Relaxed point defects in HfZr4C5 (I4/mmm)

Each is one defect in a periodic cell, named by the atoms that it adds and removes. Nearby atoms may have rearranged, and its site needn't be the most stable one. Unless it was free, the lattice is the bulk crystal's, which may come from another functional.

One interstitial H atom (C40HHf8Zr32), relaxed in r2SCAN with the lattice free:
81
Lattice="6.6392 6.6471 0.0058 9.9688 -3.3335 0.0083 18.2605 1.6489 -11.7429" pbc="T T T"
C 24.898 -1.684 -9.419
Zr 19.92 -0.022 -9.414
Zr 23.237 -0.019 -9.408
Zr 26.553 -0.016 -9.418
C 18.248 1.646 -9.427
C 21.576 1.645 -9.42
C 24.898 1.642 -9.418
C 28.221 1.64 -9.414
Zr 19.917 3.312 -9.418
Zr 23.236 3.304 -9.406
Zr 26.559 3.304 -9.406
Zr 29.881 3.301 -9.406
C 21.572 4.969 -9.417
C 24.897 4.967 -9.42
C 28.217 4.967 -9.412
Zr 23.228 6.627 -9.422
Zr 21.583 -1.685 -7.055
C 16.594 -0.016 -7.059
Zr 18.224 1.648 -7.134
Zr 24.897 1.644 -7.051
Zr 14.928 1.651 -7.064
C 16.593 3.31 -7.06
Zr 18.255 4.975 -7.059
Zr 21.577 4.971 -7.057
Zr 24.899 4.965 -7.051
C 19.914 -0.018 -7.048
C 23.24 -0.019 -7.048
Zr 21.57 1.644 -7.045
C 19.912 3.311 -7.048
C 23.238 3.306 -7.048
C 26.561 3.303 -7.046
C 19.913 6.638 -7.049
H 19.14 1.646 -5.325
C 14.942 -1.671 -4.69
Zr 9.957 -0.02 -4.695
Zr 13.281 -0.003 -4.694
Zr 16.594 -0.029 -4.696
C 8.297 1.648 -4.699
C 11.617 1.646 -4.691
C 18.222 1.648 -4.661
C 21.582 1.643 -4.684
C 14.945 1.651 -4.695
Zr 9.989 3.248 -4.669
Zr 13.279 3.316 -4.692
Zr 16.589 3.328 -4.698
Zr 19.954 3.374 -4.663
C 14.935 4.975 -4.696
C 18.263 4.979 -4.689
Zr 13.276 6.638 -4.691
Zr 11.621 -1.669 -2.329
C 6.64 -0.008 -2.33
C 9.96 -0.014 -2.325
C 13.284 -0.009 -2.32
Zr 8.297 1.648 -2.329
Zr 11.627 1.645 -2.324
Zr 4.98 1.663 -2.328
Zr 14.947 1.652 -2.334
C 6.641 3.322 -2.336
C 9.96 3.312 -2.326
C 13.282 3.314 -2.324
C 16.608 3.307 -2.327
Zr 8.302 4.981 -2.315
Zr 11.621 4.977 -2.33
Zr 14.937 4.976 -2.329
C 9.96 6.649 -2.326
C 8.302 -1.673 -0.002
C 11.623 -1.675 0.006
Hf 3.318 -0.004 0.001
Hf 6.636 -0.006 0
Hf 9.96 -0.01 0.002
Hf 13.285 -0.012 0.003
C 14.944 1.649 0.006
C 4.978 1.659 -0.003
C 8.299 1.655 -0.001
C 11.62 1.653 0.005
Hf 6.637 3.318 0.003
Hf 9.961 3.314 0.005
Hf 13.28 3.314 0.003
Hf 16.601 3.313 0.004
C 8.298 4.982 0.002
C 11.618 4.979 0.002

One interstitial Ni atom (C45Hf9NiZr36), relaxed in r2SCAN with the lattice free:
91
Lattice="-10.0006 0 0 5.0003 5.0003 11.8069 0 20.0012 23.6138" pbc="T T T"
Zr -8.304 1.684 2.307
Zr -5.013 1.684 2.307
Zr -1.659 1.672 2.344
Zr -6.659 3.341 4.714
Zr -3.318 3.329 4.713
Zr 0.001 3.329 4.713
C -6.659 3.328 7.086
C -3.339 3.359 7.101
C 0.022 3.359 7.101
Zr -8.316 4.998 7.089
Zr -5.002 4.998 7.089
Zr -1.659 4.998 7.109
C -4.998 4.998 9.472
C -1.659 4.998 9.491
C 1.681 4.998 9.472
Zr -3.346 6.643 9.496
Zr 0.029 6.643 9.496
Zr -6.659 6.672 9.457
C -6.659 6.662 11.806
C -3.33 6.669 11.805
C 0.012 6.669 11.805
Hf -8.321 8.336 11.805
Hf -4.997 8.336 11.805
Hf -1.659 8.344 11.804
C -9.995 9.998 11.803
C -6.659 9.998 11.805
C -3.323 9.998 11.803
C -4.991 8.335 14.137
C -1.659 8.337 14.137
C 1.674 8.335 14.137
C -8.327 11.661 14.137
C -4.991 11.661 14.137
C -1.659 11.659 14.137
Zr -6.659 9.998 14.153
Zr -3.333 9.998 14.152
Zr 0.016 9.998 14.152
C -3.329 9.998 16.524
C 0.011 9.998 16.524
C 3.342 9.998 16.526
Zr -5 11.667 16.52
Zr -1.659 11.655 16.521
Zr 1.682 11.667 16.52
C -6.659 13.326 16.503
C -3.297 13.318 16.508
C -0.02 13.318 16.508
Ni -6.659 14.998 17.708
C -4.978 11.636 18.908
C 1.661 11.636 18.908
C -1.659 11.668 18.893
Zr -3.328 13.339 18.897
Zr 0.01 13.339 18.897
C -8.331 14.998 18.913
C -4.987 14.998 18.913
C -1.659 14.998 18.891
Zr -6.659 13.144 19.055
C -3.322 13.33 21.279
C 0.005 13.33 21.279
C 3.342 13.312 21.313
Zr -4.984 14.998 21.265
Zr -1.659 14.998 21.263
Zr 1.667 14.998 21.265
C -6.659 16.685 21.313
C -3.322 16.666 21.279
C 0.005 16.666 21.279
Hf -3.321 16.66 23.612
Hf 0.003 16.66 23.612
Hf 3.342 16.652 23.611
C -4.988 18.328 23.612
C -1.659 18.334 23.613
C 1.671 18.328 23.612
Hf -6.659 19.999 23.612
Hf -3.312 19.999 23.613
Hf -0.005 19.999 23.613
Zr -5.013 18.311 25.921
Zr 1.696 18.311 25.921
C -6.659 19.999 25.925
C -3.345 19.999 25.91
C 0.028 19.999 25.91
Zr -1.659 18.323 25.958
Zr -3.513 19.999 28.169
Zr 0.196 19.999 28.169
Zr 3.342 19.999 28.307
C -5.021 21.679 28.315
C -1.659 21.67 28.31
C 1.703 21.679 28.315
Zr -4.99 21.658 30.704
Zr 1.673 21.658 30.704
Zr -1.659 21.853 30.862
Zr 3.342 23.324 33.071
Zr -3.346 23.353 33.109
Zr 0.029 23.353 33.109

One interstitial F atom (C45FHf9Zr36), relaxed in r2SCAN with the lattice free:
91
Lattice="0 9.9863 0 4.9934 4.9931 11.7969 19.9734 0 23.5938" pbc="T T T"
Zr 1.673 1.642 2.326
Zr 1.664 4.984 2.34
Zr 1.673 8.325 2.326
Zr 3.33 3.317 4.712
Zr 3.33 6.65 4.712
Zr 3.33 9.977 4.718
Zr 4.986 1.661 7.098
C 3.33 3.316 7.082
Zr 4.997 4.984 7.085
C 3.33 6.652 7.082
Zr 4.986 8.307 7.098
C 3.33 9.977 7.093
Zr 6.657 3.316 9.449
Zr 6.657 6.651 9.449
Zr 6.665 9.977 9.448
C 4.988 4.984 9.455
C 4.995 8.313 9.458
C 4.995 11.641 9.458
Hf 8.324 1.658 11.792
C 6.675 3.31 11.776
Hf 5.016 4.984 11.784
Hf 8.324 4.984 11.772
C 6.675 6.657 11.776
Hf 5.001 8.322 11.78
Hf 8.324 8.31 11.792
C 6.655 9.977 11.792
Hf 5.001 11.632 11.78
C 11.478 4.984 13.988
C 11.667 1.651 14.115
Zr 9.981 3.332 14.123
C 8.324 4.984 14.122
Zr 9.981 6.635 14.123
C 8.324 8.322 14.128
C 11.667 8.317 14.115
Zr 9.99 9.977 14.137
C 8.324 11.632 14.128
C 9.983 6.634 16.525
Zr 11.665 8.321 16.524
C 9.978 9.977 16.512
C 13.317 9.977 16.516
Zr 11.665 11.633 16.524
C 9.983 13.32 16.525
Zr 11.589 4.984 16.57
C 13.317 3.14 16.658
C 13.317 6.827 16.658
C 14.99 1.64 18.898
Zr 13.317 3.301 18.886
C 11.632 4.984 18.873
C 15.002 4.984 18.873
Zr 13.317 6.667 18.886
C 11.644 8.327 18.898
C 14.99 8.327 18.898
Zr 13.317 9.977 18.903
C 11.644 11.626 18.898
Zr 14.976 4.984 21.245
Zr 14.984 8.31 21.246
Zr 14.984 11.644 21.246
C 16.646 3.32 21.255
C 13.317 6.64 21.257
C 16.646 6.648 21.255
C 13.317 9.977 21.254
C 16.653 9.977 21.252
C 13.317 13.313 21.257
C 18.31 1.675 23.593
Hf 16.64 3.329 23.577
C 14.986 4.984 23.589
C 18.31 4.984 23.58
Hf 16.64 6.639 23.577
C 14.966 8.304 23.573
C 18.31 8.293 23.593
Hf 16.625 9.977 23.581
C 14.966 11.65 23.573
C 20.149 9.977 25.785
C 19.961 3.324 25.912
Zr 18.31 4.984 25.929
C 19.961 6.644 25.912
Zr 18.31 8.253 25.877
Zr 18.31 11.701 25.877
F 18.31 9.977 27.126
C 21.65 4.984 28.309
Zr 19.962 6.64 28.321
C 21.644 8.327 28.322
C 21.644 11.627 28.322
Zr 19.962 13.314 28.321
Zr 20.039 9.977 28.367
Zr 21.637 4.984 30.678
Zr 21.648 8.307 30.691
Zr 21.648 11.647 30.691
Zr 23.304 6.643 33.046
Zr 23.304 9.977 33.044
Zr 23.304 13.311 33.046

One interstitial He atom (C45HeHf9Zr36), relaxed in r2SCAN with the lattice free:
91
Lattice="-9.9733 0 0 4.9866 4.9864 11.7753 0 19.9456 23.5506" pbc="T T T"
Zr -8.32 1.663 2.319
Zr -4.987 1.662 2.325
Zr -1.654 1.663 2.319
Zr -6.649 3.324 4.693
Zr -3.324 3.324 4.693
Zr 0 3.324 4.697
C -6.649 3.324 7.058
C -3.324 3.324 7.058
C 0 3.324 7.065
Zr -8.308 4.981 7.067
Zr -4.987 4.989 7.057
Zr -1.666 4.981 7.067
C -4.987 4.982 9.431
C -1.663 4.987 9.43
C 1.663 4.987 9.43
Zr -6.65 6.648 9.421
Zr -3.323 6.648 9.421
Zr 0 6.652 9.421
Hf -4.987 4.998 11.761
Hf -1.656 4.99 11.753
Hf 1.656 4.99 11.753
C 0 6.648 11.76
C -6.652 6.655 11.755
C -3.322 6.655 11.755
Hf -8.309 8.311 11.762
Hf -4.987 8.311 11.753
Hf -1.664 8.311 11.762
C -4.987 11.568 14.036
C -4.987 8.311 14.088
C -1.658 8.311 14.095
C 1.658 8.311 14.095
Zr -6.64 9.972 14.095
Zr -3.333 9.972 14.095
Zr 0 9.973 14.1
C -8.314 11.642 14.085
C -1.66 11.642 14.085
C -3.332 9.97 16.477
C 0 9.968 16.467
C 3.332 9.97 16.477
Zr -4.987 11.581 16.513
Zr -1.661 11.644 16.474
Zr 1.661 11.644 16.474
C -6.725 13.297 16.532
C -3.248 13.297 16.532
C 0 13.297 16.473
C -4.987 11.624 18.829
C -1.655 11.632 18.84
C 1.655 11.632 18.84
Zr -6.659 13.297 18.831
Zr -3.314 13.297 18.831
Zr 0 13.297 18.843
C -8.318 14.962 18.84
C -4.987 14.971 18.829
C -1.655 14.962 18.84
C -3.329 13.297 21.205
C 0 13.297 21.205
C 3.329 13.297 21.205
Zr -4.987 14.956 21.196
Zr -1.663 14.96 21.197
Zr 1.663 14.96 21.197
C -6.649 16.621 21.205
C -3.324 16.621 21.205
C 0 16.626 21.206
C -4.987 14.96 23.536
C -1.665 14.953 23.53
C 1.665 14.953 23.53
Hf -6.643 16.617 23.528
Hf -3.331 16.617 23.528
Hf 0 16.61 23.537
C -8.3 18.284 23.538
C -4.987 18.284 23.529
C -1.673 18.284 23.538
Zr -1.713 18.284 25.831
Zr 1.713 18.284 25.831
C 0 20.012 25.811
Zr -4.987 18.284 25.871
C -6.646 19.939 25.861
C -3.327 19.939 25.861
He 0 18.284 27.076
Zr -3.326 19.936 28.249
Zr 3.326 19.936 28.249
C -4.987 21.613 28.243
Zr 0 19.999 28.288
C -1.654 21.61 28.253
C 1.654 21.61 28.253
Zr -4.987 21.605 30.608
Zr -1.666 21.614 30.618
Zr 1.666 21.614 30.618
Zr -3.328 23.27 32.973
Zr 0 23.27 32.972
Zr 3.328 23.27 32.973

One interstitial B atom (BC45Hf9Zr36), relaxed in r2SCAN with the lattice free:
91
Lattice="-9.958 0 0 4.979 -4.9693 11.7609 19.916 0.0719 23.5524" pbc="T T T"
C -4.981 -1.656 4.713
C -1.667 -1.654 4.72
C 1.662 -1.654 4.72
Zr -4.981 -1.668 7.056
Zr -1.656 -1.658 7.064
Zr 1.652 -1.658 7.064
C -3.313 0.007 7.062
C -0.002 0.022 7.081
C 3.309 0.007 7.062
Zr -3.313 -3.328 9.405
Zr -0.002 -3.325 9.42
Zr 3.309 -3.328 9.405
C -1.647 -1.662 9.433
C 1.643 -1.662 9.433
C 4.977 -1.678 9.415
Zr -0.002 0.014 9.427
Zr 3.285 -0.033 9.369
Zr 6.669 -0.033 9.369
Hf 4.977 -4.847 11.735
Hf 4.977 -1.696 11.748
Hf -1.65 -4.953 11.776
Hf 1.646 -4.953 11.776
C -3.31 -3.307 11.766
C -0.002 -3.346 11.771
C 3.306 -3.307 11.766
Hf -1.646 -1.65 11.772
Hf 1.642 -1.65 11.772
C 3.282 -0.038 11.752
C 6.672 -0.038 11.752
C -1.651 -4.954 14.101
C 1.647 -4.954 14.101
C 4.977 -4.898 14.146
Zr -0.002 -3.28 14.121
Zr 3.317 -3.284 14.125
Zr 6.637 -3.284 14.125
C 1.662 -1.61 14.103
C 4.977 -1.604 14.103
C 8.292 -1.61 14.103
Zr 3.306 0.038 14.102
Zr 6.648 0.038 14.102
Zr 9.956 0.037 14.124
Zr 1.643 -4.942 16.491
Zr 4.977 -4.936 16.481
Zr 8.311 -4.942 16.491
C 3.312 -3.277 16.485
C 6.642 -3.277 16.485
C 9.956 -3.281 16.468
Zr 4.977 -1.597 16.472
Zr 8.294 -1.617 16.48
Zr 11.618 -1.617 16.48
C 9.956 0.048 16.487
Zr 3.324 -3.278 18.834
Zr 6.63 -3.278 18.834
Zr 9.956 -3.284 18.823
C 4.977 -1.615 18.846
Zr 9.956 0.042 18.849
C 8.298 -1.618 18.854
C 11.614 -1.618 18.854
Zr 6.635 0.044 18.853
Zr 13.276 0.044 18.853
C 9.956 -3.319 21.138
C 6.645 -3.282 21.227
C 13.267 -3.282 21.227
Zr 8.311 -1.628 21.2
Zr 11.6 -1.628 21.2
Zr 14.935 -1.618 21.23
C 13.263 0.036 21.242
C 16.607 0.036 21.242
C 9.956 0.056 21.219
Hf 9.956 -3.631 23.297
C 14.935 -4.931 23.541
Hf 6.637 -3.301 23.548
Hf 13.274 -3.301 23.548
C 8.515 -1.669 23.646
C 11.397 -1.669 23.646
C 14.935 -1.609 23.558
B 9.956 -1.893 24.506
C 9.956 -3.105 25.666
C 13.278 -3.254 25.883
C 16.591 -3.254 25.883
Zr 14.935 -1.594 25.897
Zr 11.703 -1.539 26
Zr 18.167 -1.539 26
C 11.604 -4.907 28.23
C 18.266 -4.907 28.23
Zr 13.282 -3.263 28.263
Zr 16.588 -3.263 28.263
Zr 19.914 -3.239 28.279
C 13.27 -3.259 30.612
C 16.599 -3.259 30.612
C 19.914 -3.259 30.596

One interstitial O atom (C45Hf9OZr36), relaxed in r2SCAN with the lattice free:
91
Lattice="0 9.9867 0.001 4.9945 -4.9921 11.7894 19.9779 0.0024 23.5797" pbc="T T T"
Zr 1.667 1.657 2.326
Zr 1.672 4.99 2.33
Zr 1.669 8.333 2.321
Zr 3.331 -0.003 4.707
Zr 3.331 3.323 4.703
Zr 3.331 6.654 4.7
C 3.331 -0.001 7.085
Zr 4.987 1.675 7.096
C 3.331 3.335 7.067
Zr 4.993 4.99 7.081
C 3.331 6.658 7.074
Zr 4.983 8.318 7.092
C 4.996 -1.667 9.449
Zr 6.665 0.001 9.444
C 4.994 1.667 9.449
Zr 6.662 3.33 9.438
C 4.996 4.996 9.443
Zr 6.655 6.655 9.448
Hf 4.996 -1.665 11.778
C 6.656 0.001 11.779
Hf 5.01 1.647 11.762
Hf 8.326 1.668 11.778
C 6.667 3.325 11.773
Hf 5.006 4.995 11.778
Hf 8.326 4.996 11.77
C 6.672 6.665 11.769
Hf 8.326 8.317 11.785
C 11.583 5.014 14.037
C 8.326 -1.659 14.108
Zr 9.985 -0.002 14.119
C 8.326 1.658 14.116
C 11.66 1.658 14.102
Zr 9.988 3.341 14.111
C 8.326 4.994 14.113
Zr 9.99 6.651 14.117
C 11.661 8.318 14.114
O 13.32 4.314 15.777
C 9.973 -3.316 16.5
Zr 11.661 -1.668 16.497
C 9.987 0.007 16.491
C 13.32 0.007 16.503
Zr 11.627 1.618 16.504
C 9.982 3.341 16.502
C 13.32 6.756 16.539
C 13.32 3.205 16.606
Zr 11.546 5.029 16.562
C 11.65 -1.659 18.87
Zr 13.32 0.004 18.87
C 11.658 1.66 18.866
C 14.982 1.66 18.866
Zr 13.32 3.314 18.92
C 11.638 5.001 18.866
C 15.002 5.001 18.866
Zr 13.32 6.675 18.865
C 14.991 8.327 18.871
C 13.32 -3.332 21.238
Zr 14.984 -1.662 21.227
C 13.32 0.001 21.24
C 16.65 0.004 21.232
Zr 14.991 1.663 21.237
C 13.32 3.341 21.239
C 16.649 3.328 21.24
Zr 14.98 4.995 21.235
C 16.652 6.661 21.239
C 18.315 8.317 23.547
C 14.978 -1.668 23.562
Hf 16.64 0.002 23.567
C 14.974 1.673 23.559
C 18.315 1.669 23.573
Hf 16.65 3.329 23.568
C 14.989 4.995 23.569
C 18.315 4.986 23.566
Hf 16.636 6.642 23.552
Zr 18.315 -1.744 25.792
C 20.051 0.022 25.827
Zr 18.315 1.669 25.901
C 19.973 3.326 25.904
Zr 18.315 4.976 25.906
C 19.975 6.653 25.893
Zr 20.008 -3.374 28.293
C 21.653 -1.651 28.291
C 21.661 1.678 28.29
Zr 19.973 3.327 28.287
C 21.648 5.002 28.281
Zr 20.089 0.036 28.351
Zr 21.657 -1.666 30.671
Zr 21.653 1.678 30.675
Zr 21.647 4.993 30.66
Zr 23.309 -3.328 33.023
Zr 23.309 0 33.021
Zr 23.309 3.334 33.023

One interstitial N atom (C45Hf9NZr36), relaxed in r2SCAN with the lattice free:
91
Lattice="-10.0096 -0.0406 0 4.9845 -4.9845 11.747 20.0191 0.0812 23.4941" pbc="T T T"
C -3.317 -0.013 2.304
C -5.01 -1.674 4.689
C -1.675 -1.662 4.674
C 1.663 -1.646 4.69
Zr -5.011 -1.669 7.044
Zr -1.672 -1.658 7.033
Zr 1.666 -1.65 7.044
Zr -3.325 -3.312 9.379
Zr -0.01 -3.323 9.386
Zr 3.334 -3.297 9.396
C -1.674 -1.66 9.403
C 1.659 -1.658 9.408
C 5.005 -1.621 9.407
Zr -0.02 -0.007 9.379
Hf -1.653 -4.992 11.742
Hf 1.592 -4.926 11.742
Hf 5.176 -4.78 11.742
C 0.004 -3.344 11.742
C 3.341 -3.281 11.742
C 6.727 -3.228 11.742
Hf 1.664 -1.677 11.742
Hf 5.004 -1.599 11.742
Hf 8.338 -1.617 11.742
C 3.317 -0.012 11.742
C 9.939 -0.017 11.742
C -1.675 -4.991 14.076
C 5.014 -4.941 14.084
Zr -0.01 -3.323 14.098
Zr 3.334 -3.297 14.087
Zr 6.684 -3.271 14.104
C 1.659 -1.658 14.076
C 5.005 -1.621 14.076
C 8.336 -1.62 14.08
Zr 9.989 0.034 14.104
Zr 1.646 -4.979 16.442
Zr 4.994 -4.962 16.438
Zr 8.327 -4.957 16.439
C 3.325 -3.308 16.437
C 6.664 -3.291 16.445
C 10 -3.283 16.442
Zr 4.998 -1.629 16.439
Zr 8.338 -1.618 16.45
Zr 11.676 -1.609 16.439
C 1.647 -4.98 18.789
C 4.982 -4.973 18.785
C 8.322 -4.956 18.795
Zr 3.321 -3.305 18.791
Zr 6.656 -3.3 18.793
Zr 10.002 -3.284 18.789
C 4.999 -1.633 18.795
C 8.334 -1.621 18.809
C 11.673 -1.605 18.794
Zr 8.313 -4.966 21.144
Zr 11.658 -4.941 21.133
C 6.63 -3.326 21.144
Zr 8.336 -1.62 21.074
Zr 11.683 -1.596 21.143
Zr 14.999 -1.602 21.144
C 9.983 -3.263 21.18
C 13.323 -3.271 21.155
C 16.702 0.068 21.179
C 11.636 -4.926 23.489
Hf 16.481 -3.443 23.489
Hf 10.054 -3.338 23.489
Hf 13.304 -3.267 23.489
C 17.923 -2.001 23.489
C 11.7 -1.589 23.489
C 14.968 -1.613 23.489
N 18.786 -1.138 23.489
Zr 8.313 -4.966 25.833
Zr 11.658 -4.941 25.845
C 9.983 -3.263 25.798
C 13.323 -3.271 25.823
C 16.639 -3.285 25.834
Zr 11.683 -1.596 25.834
Zr 14.999 -1.602 25.833
Zr 18.345 -1.579 25.903
C 11.657 -4.94 28.189
C 14.992 -4.933 28.192
C 18.332 -4.916 28.183
Zr 13.331 -3.264 28.186
Zr 16.665 -3.259 28.184
Zr 20.011 -3.244 28.189
Zr 11.656 -4.938 30.536
Zr 15.003 -4.921 30.54
Zr 18.337 -4.917 30.538
C 13.335 -3.267 30.541
C 16.674 -3.251 30.532
C 20.01 -3.243 30.536
C 15.024 -4.901 32.894
C 18.344 -4.91 32.901

One interstitial Fe atom (C45FeHf9Zr36, net moment 3.5 μB), relaxed in r2SCAN with the lattice free:
91
Lattice="0 10.0046 0 -5.0024 5.0023 11.8185 -0.0002 20.0091 23.6371" pbc="T T T"
C -0.044 9.995 2.243
C -0.024 3.327 2.292
C -0.024 6.659 2.292
Zr -0.257 9.995 4.469
C -1.682 4.993 4.677
Zr -0.027 6.658 4.674
C -1.725 8.308 4.659
C -1.725 11.682 4.659
Zr -0.027 13.332 4.674
Zr -1.705 4.993 7.055
C -0.045 6.628 7.065
Zr -1.695 8.327 7.051
Zr -1.695 11.663 7.051
C -0.045 13.362 7.065
Zr -3.361 6.669 9.424
C -1.695 8.33 9.432
Zr -3.361 9.995 9.416
Zr -0.034 9.995 9.439
C -1.695 11.66 9.432
Zr -3.361 13.322 9.424
C -1.702 14.997 9.437
Zr -0.051 13.356 9.47
Zr -0.051 16.639 9.47
C -3.361 6.661 11.776
Hf -1.701 8.335 11.772
C -3.361 9.995 11.771
C -0.026 9.995 11.767
Hf -1.701 11.655 11.772
C -3.361 13.329 11.776
C -0.031 13.325 11.772
Hf -1.705 14.997 11.768
C -0.031 16.67 11.772
Zr -3.361 9.995 14.127
C -1.695 11.661 14.11
Zr -3.361 13.322 14.104
Zr 0 13.305 14.073
C -1.675 14.997 14.061
Zr -3.361 16.673 14.104
Zr 0 16.69 14.073
C -1.695 18.334 14.11
Zr -0.034 20 14.119
Zr -1.462 14.997 16.288
C -3.361 13.374 16.508
C -3.361 16.62 16.508
Zr -1.693 18.334 16.492
C -3.361 20 16.498
C -0.037 20 16.496
Zr -1.693 21.665 16.492
Fe -3.361 14.997 17.681
C -4.984 14.997 18.853
C -1.738 14.997 18.853
Zr -0.024 16.666 18.869
C -1.674 18.364 18.884
Zr -3.361 20 18.895
Zr -0.014 20 18.873
C -1.674 21.635 18.884
Zr -0.024 23.334 18.869
Zr -3.361 13.098 19.074
Zr -3.361 16.896 19.074
C -3.361 16.683 21.3
Zr -1.668 18.358 21.289
C -3.361 20 21.278
C -0.018 20 21.256
Zr -1.668 21.641 21.289
C -3.361 23.316 21.3
C -0.024 23.337 21.251
Zr -1.686 25.002 21.257
C -0.024 26.667 21.251
Hf -3.361 16.653 23.593
C -1.688 18.327 23.59
Hf -3.361 20 23.59
Hf -0.014 20 23.587
C -1.688 21.672 23.59
Hf -3.361 23.346 23.593
Hf -0.018 23.342 23.59
C -1.693 25.002 23.585
Hf -0.018 26.662 23.59
C -3.361 20 25.902
Zr -1.719 21.692 25.891
C -3.361 23.343 25.924
Zr -1.685 25.002 25.938
C -3.361 26.661 25.924
Zr -1.719 28.312 25.891
C -4.996 21.687 28.296
Zr -3.361 23.347 28.307
Zr -3.361 26.657 28.307
C -4.996 28.317 28.296
Zr -3.361 30.004 28.285
C -3.361 23.323 30.684
C -3.361 26.681 30.684
C -3.361 30.004 30.682
